Relaxed surfaces of PtBe2 (I4/mmm)

Miller indices refer to the conventional cell with roughly a = 2.8 Å, c = 7.6 Å. A slab's termination, or an adsorbate's site, needn't be the most stable one. Unless it was free, the lattice is the bulk crystal's, which may come from another functional.

A (001) slab (8 Be and 4 Pt atoms), relaxed in r2SCAN:
12
Lattice="2.8542 0 0 0 2.8542 0 0 0 28.387" pbc="T T F"
Be 0 0 7.324
Pt 1.427 1.427 8.428
Be 0 0 9.8
Be 1.427 1.427 10.961
Pt 0 0 12.278
Be 1.427 1.427 13.608
Be 0 0 14.779
Pt 1.427 1.427 16.109
Be 0 0 17.426
Be 1.427 1.427 18.587
Pt 0 0 19.959
Be 1.427 1.427 21.062

A (110) slab (16 Be and 8 Pt atoms), relaxed in r2SCAN:
24
Lattice="4.0365 0 0 -2.0182 3.8353 0 0 0 28.3476" pbc="T T F"
Be 2.018 1.263 7.011
Be 0 2.572 7.011
Pt 0 0 7.189
Be 0 1.316 9.082
Be 2.018 2.519 9.082
Pt 2.018 0 9.207
Be 2.018 1.341 11.14
Be 0 2.495 11.14
Pt 0 0 11.199
Pt 2.018 0 13.183
Be 0 1.342 13.166
Be 2.018 2.494 13.166
Pt 0 0 15.165
Be 2.018 1.342 15.181
Be 0 2.494 15.181
Pt 2.018 0 17.149
Be 0 1.341 17.208
Be 2.018 2.495 17.208
Pt 0 0 19.14
Be 2.018 1.316 19.265
Be 0 2.519 19.265
Pt 2.018 0 21.159
Be 0 1.263 21.337
Be 2.018 2.572 21.337

A (101) slab (12 Be and 6 Pt atoms), relaxed in r2SCAN:
18
Lattice="2.8542 0 0 -1.4271 4.0922 0 0 0 29.3421" pbc="T T F"
Be 1.427 0.771 7.353
Pt 1.427 3.177 7.984
Be 0 1.457 8.877
Be 0 3.816 9.746
Pt 1.427 2.068 10.721
Be 0 0.319 11.543
Be 0 2.835 12.49
Pt 1.427 1.081 13.355
Be 1.427 3.438 14.212
Be 0 1.871 15.131
Pt 1.427 0.135 15.987
Be 1.427 2.473 16.852
Be 0 0.897 17.799
Pt 0 3.241 18.621
Be 1.427 1.493 19.596
Be 1.427 3.852 20.465
Pt 0 2.132 21.358
Be 1.427 0.446 21.989

A (211) slab (20 Be and 10 Pt atoms), relaxed in r2SCAN:
30
Lattice="4.3339 0 0 1.5143 5.7256 0 0 0 26.3745" pbc="T T F"
Be 4.631 2.329 7.372
Pt 2.567 3.245 7.635
Be 4.848 4.466 7.777
Be 2.757 5.442 8.183
Pt 3.56 0.808 8.733
Be 1.465 1.852 9.147
Be 3.676 3.135 9.61
Pt 1.519 4.227 10.107
Be 3.751 5.377 10.409
Be 0.241 0.778 10.837
Pt 2.476 1.873 11.302
Be 4.677 2.96 11.71
Be 2.721 4.154 12.141
Pt 4.915 5.254 12.575
Be 1.276 0.619 12.959
Be 3.633 1.798 13.415
Pt 1.508 2.888 13.799
Be 3.702 3.989 14.234
Be 1.745 5.183 14.664
Pt 2.432 0.544 15.073
Be 4.667 1.639 15.538
Be 2.671 2.766 15.966
Pt 4.903 3.916 16.267
Be 2.746 5.008 16.765
Be 3.443 0.565 17.228
Pt 1.348 1.609 17.642
Be 3.665 2.701 18.191
Be 1.574 3.676 18.597
Pt 3.855 4.898 18.739
Be 0.277 0.089 19.002
